Relaxed structures: KSnFI2

Biaxial strain was applied to KSnFI2 in the (001) plane. Positive strain is tensile. Indices refer to the conventional cell of the ordered crystal (P21/m). The atoms and the rest of the lattice relaxed, so that the only stress is the imposed one.

KSnFI2 (P21/m), relaxed in HSE06+D3(BJ) (our DFT code):
{"group": "P2_1/m", "cell": {"a": 8.155, "b": 4.43, "c": 8.912, "beta": 110.94}, "sites": [["F", "2e", 0.1873, 0.25, 0.5991], ["I", "2e", 0.1215, 0.75, 0.8793], ["I", "2e", 0.4326, 0.25, 0.2875], ["K", "2e", 0.1553, 0.75, 0.4158], ["Sn", "2e", 0.3678, 0.25, 0.8333]]}

KSnFI2 (P21/m), relaxed in LDA (CP2K):
{"group": "P2_1/m", "cell": {"a": 8.083, "b": 4.396, "c": 8.851, "beta": 110.96}, "sites": [["F", "2e", 0.1827, 0.25, 0.5939], ["I", "2e", 0.1166, 0.75, 0.8764], ["I", "2e", 0.4327, 0.25, 0.289], ["K", "2e", 0.1528, 0.75, 0.4233], ["Sn", "2e", 0.3663, 0.25, 0.8318]]}

KSnFI2 (P21/m), -3% biaxial strain in the (001) plane, relaxed in r2SCAN+D3(BJ) (our DFT code):
{"group": "P2_1/m", "cell": {"a": 8.018, "b": 4.353, "c": 9.443, "beta": 110.97}, "sites": [["F", "2e", 0.1893, 0.25, 0.6038], ["I", "2e", 0.1108, 0.75, 0.8663], ["I", "2e", 0.4263, 0.25, 0.2869], ["K", "2e", 0.1601, 0.75, 0.4278], ["Sn", "2e", 0.3679, 0.25, 0.8283]]}

KSnFI2 (P21/m), -3% biaxial strain in the (001) plane, relaxed in rVV10 (our DFT code):
{"group": "P2_1/m", "cell": {"a": 8.06, "b": 4.419, "c": 9.418, "beta": 110.71}, "sites": [["F", "2e", 0.1823, 0.25, 0.5967], ["I", "2e", 0.1101, 0.75, 0.8736], ["I", "2e", 0.4233, 0.25, 0.2878], ["K", "2e", 0.1589, 0.75, 0.4266], ["Sn", "2e", 0.3657, 0.25, 0.8269]]}

KSnFI2 (P21/m), -3% biaxial strain in the (001) plane, relaxed in HSE06+D3(BJ) (our DFT code):
{"group": "P2_1/m", "cell": {"a": 7.913, "b": 4.298, "c": 9.187, "beta": 111.04}, "sites": [["F", "2e", 0.1899, 0.25, 0.6066], ["I", "2e", 0.1129, 0.75, 0.8766], ["I", "2e", 0.4246, 0.25, 0.2847], ["K", "2e", 0.1598, 0.75, 0.4239], ["Sn", "2e", 0.3716, 0.25, 0.8371]]}

KSnFI2 (P21/m), -3% biaxial strain in the (001) plane, relaxed in LDA (CP2K):
{"group": "P2_1/m", "cell": {"a": 7.844, "b": 4.265, "c": 9.158, "beta": 111.15}, "sites": [["F", "2e", 0.1854, 0.25, 0.6011], ["I", "2e", 0.1095, 0.75, 0.8741], ["I", "2e", 0.4241, 0.25, 0.2871], ["K", "2e", 0.1579, 0.75, 0.4294], ["Sn", "2e", 0.371, 0.25, 0.8344]]}

KSnFI2 (P21/m), -1.5% biaxial strain in the (001) plane, relaxed in r2SCAN+D3(BJ) (our DFT code):
{"group": "P2_1/m", "cell": {"a": 8.141, "b": 4.42, "c": 9.305, "beta": 110.93}, "sites": [["F", "2e", 0.1886, 0.25, 0.6003], ["I", "2e", 0.1138, 0.75, 0.8661], ["I", "2e", 0.4297, 0.25, 0.2868], ["K", "2e", 0.1584, 0.75, 0.4253], ["Sn", "2e", 0.3656, 0.25, 0.8269]]}

KSnFI2 (P21/m), -1.5% biaxial strain in the (001) plane, relaxed in rVV10 (our DFT code):
{"group": "P2_1/m", "cell": {"a": 8.184, "b": 4.487, "c": 9.235, "beta": 110.49}, "sites": [["F", "2e", 0.1805, 0.25, 0.5932], ["I", "2e", 0.1116, 0.75, 0.8739], ["I", "2e", 0.4272, 0.25, 0.2871], ["K", "2e", 0.1574, 0.75, 0.4238], ["Sn", "2e", 0.3617, 0.25, 0.8263]]}

KSnFI2 (P21/m), -1.5% biaxial strain in the (001) plane, relaxed in HSE06+D3(BJ) (our DFT code):
{"group": "P2_1/m", "cell": {"a": 8.035, "b": 4.364, "c": 9.049, "beta": 111.01}, "sites": [["F", "2e", 0.1887, 0.25, 0.6029], ["I", "2e", 0.1171, 0.75, 0.8778], ["I", "2e", 0.4284, 0.25, 0.2859], ["K", "2e", 0.1576, 0.75, 0.42], ["Sn", "2e", 0.3697, 0.25, 0.8353]]}

KSnFI2 (P21/m), -1.5% biaxial strain in the (001) plane, relaxed in LDA (CP2K):
{"group": "P2_1/m", "cell": {"a": 7.964, "b": 4.331, "c": 9.007, "beta": 111.08}, "sites": [["F", "2e", 0.1835, 0.25, 0.598], ["I", "2e", 0.1128, 0.75, 0.8751], ["I", "2e", 0.4282, 0.25, 0.2876], ["K", "2e", 0.1557, 0.75, 0.4266], ["Sn", "2e", 0.3684, 0.25, 0.8334]]}

KSnFI2 (P21/m), +1.5% biaxial strain in the (001) plane, relaxed in r2SCAN+D3(BJ) (our DFT code):
{"group": "P2_1/m", "cell": {"a": 8.387, "b": 4.555, "c": 9.032, "beta": 110.77}, "sites": [["F", "2e", 0.1867, 0.25, 0.5931], ["I", "2e", 0.1205, 0.75, 0.8668], ["I", "2e", 0.4384, 0.25, 0.288], ["K", "2e", 0.1546, 0.75, 0.4192], ["Sn", "2e", 0.3611, 0.25, 0.8237]]}

KSnFI2 (P21/m), +1.5% biaxial strain in the (001) plane, relaxed in rVV10 (our DFT code):
{"group": "P2_1/m", "cell": {"a": 8.434, "b": 4.624, "c": 8.848, "beta": 109.64}, "sites": [["F", "2e", 0.1756, 0.25, 0.5849], ["I", "2e", 0.115, 0.75, 0.877], ["I", "2e", 0.4372, 0.25, 0.2868], ["K", "2e", 0.154, 0.75, 0.4167], ["Sn", "2e", 0.3521, 0.25, 0.8242]]}

KSnFI2 (P21/m), +1.5% biaxial strain in the (001) plane, relaxed in HSE06+D3(BJ) (our DFT code):
{"group": "P2_1/m", "cell": {"a": 8.278, "b": 4.497, "c": 8.767, "beta": 110.81}, "sites": [["F", "2e", 0.1856, 0.25, 0.5951], ["I", "2e", 0.1256, 0.75, 0.8813], ["I", "2e", 0.4375, 0.25, 0.2891], ["K", "2e", 0.153, 0.75, 0.4111], ["Sn", "2e", 0.3654, 0.25, 0.8314]]}

KSnFI2 (P21/m), +1.5% biaxial strain in the (001) plane, relaxed in LDA (CP2K):
{"group": "P2_1/m", "cell": {"a": 8.205, "b": 4.462, "c": 8.689, "beta": 110.76}, "sites": [["F", "2e", 0.1792, 0.25, 0.59], ["I", "2e", 0.12, 0.75, 0.879], ["I", "2e", 0.4387, 0.25, 0.2903], ["K", "2e", 0.1501, 0.75, 0.4195], ["Sn", "2e", 0.3623, 0.25, 0.8302]]}

KSnFI2 (P21/m), +3% biaxial strain in the (001) plane, relaxed in r2SCAN+D3(BJ) (our DFT code):
{"group": "P2_1/m", "cell": {"a": 8.509, "b": 4.622, "c": 8.897, "beta": 110.69}, "sites": [["F", "2e", 0.1854, 0.25, 0.5894], ["I", "2e", 0.124, 0.75, 0.8678], ["I", "2e", 0.4435, 0.25, 0.2889], ["K", "2e", 0.1523, 0.75, 0.4158], ["Sn", "2e", 0.3588, 0.25, 0.8221]]}

KSnFI2 (P21/m), +3% biaxial strain in the (001) plane, relaxed in rVV10 (our DFT code):
{"group": "P2_1/m", "cell": {"a": 8.56, "b": 4.692, "c": 8.639, "beta": 109.02}, "sites": [["F", "2e", 0.1723, 0.25, 0.5799], ["I", "2e", 0.1167, 0.75, 0.8798], ["I", "2e", 0.4428, 0.25, 0.2867], ["K", "2e", 0.152, 0.75, 0.4123], ["Sn", "2e", 0.3465, 0.25, 0.8228]]}

KSnFI2 (P21/m), +3% biaxial strain in the (001) plane, relaxed in HSE06+D3(BJ) (our DFT code):
{"group": "P2_1/m", "cell": {"a": 8.399, "b": 4.563, "c": 8.623, "beta": 110.64}, "sites": [["F", "2e", 0.1836, 0.25, 0.591], ["I", "2e", 0.1297, 0.75, 0.8836], ["I", "2e", 0.4429, 0.25, 0.2909], ["K", "2e", 0.1507, 0.75, 0.4062], ["Sn", "2e", 0.3628, 0.25, 0.8292]]}

KSnFI2 (P21/m), +3% biaxial strain in the (001) plane, relaxed in LDA (CP2K):
{"group": "P2_1/m", "cell": {"a": 8.324, "b": 4.528, "c": 8.52, "beta": 110.45}, "sites": [["F", "2e", 0.1772, 0.25, 0.5855], ["I", "2e", 0.1235, 0.75, 0.8816], ["I", "2e", 0.4446, 0.25, 0.2918], ["K", "2e", 0.1472, 0.75, 0.4156], ["Sn", "2e", 0.3589, 0.25, 0.8285]]}

KSnFI2 (P21/m), +3% biaxial strain in the (001) plane, other dimensions held, relaxed in r2SCAN+D3(BJ) (our DFT code):
{"group": "P2_1/m", "cell": {"a": 8.513, "b": 4.622, "c": 9.202, "beta": 111.4}, "sites": [["F", "2e", 0.1868, 0.25, 0.5918], ["I", "2e", 0.123, 0.75, 0.8606], ["I", "2e", 0.4421, 0.25, 0.2868], ["K", "2e", 0.1537, 0.75, 0.4211], ["Sn", "2e", 0.36, 0.25, 0.8193]]}

KSnFI2 (P21/m), +3% biaxial strain in the (001) plane, other dimensions held, relaxed in rVV10 (our DFT code):
{"group": "P2_1/m", "cell": {"a": 8.557, "b": 4.692, "c": 9.079, "beta": 110.69}, "sites": [["F", "2e", 0.1745, 0.25, 0.5849], ["I", "2e", 0.117, 0.75, 0.8721], ["I", "2e", 0.4419, 0.25, 0.2843], ["K", "2e", 0.1531, 0.75, 0.4192], ["Sn", "2e", 0.3506, 0.25, 0.8204]]}

KSnFI2 (P21/m), +3% biaxial strain in the (001) plane, other dimensions held, relaxed in HSE06+D3(BJ) (our DFT code):
{"group": "P2_1/m", "cell": {"a": 8.401, "b": 4.563, "c": 8.942, "beta": 111.47}, "sites": [["F", "2e", 0.185, 0.25, 0.5942], ["I", "2e", 0.128, 0.75, 0.8764], ["I", "2e", 0.441, 0.25, 0.2872], ["K", "2e", 0.153, 0.75, 0.4125], ["Sn", "2e", 0.3635, 0.25, 0.8271]]}

KSnFI2 (P21/m), +3% biaxial strain in the (001) plane, other dimensions held, relaxed in LDA (CP2K):
{"group": "P2_1/m", "cell": {"a": 8.327, "b": 4.528, "c": 8.881, "beta": 111.5}, "sites": [["F", "2e", 0.1784, 0.25, 0.5892], ["I", "2e", 0.122, 0.75, 0.8731], ["I", "2e", 0.4432, 0.25, 0.2877], ["K", "2e", 0.1491, 0.75, 0.4227], ["Sn", "2e", 0.3604, 0.25, 0.8261]]}
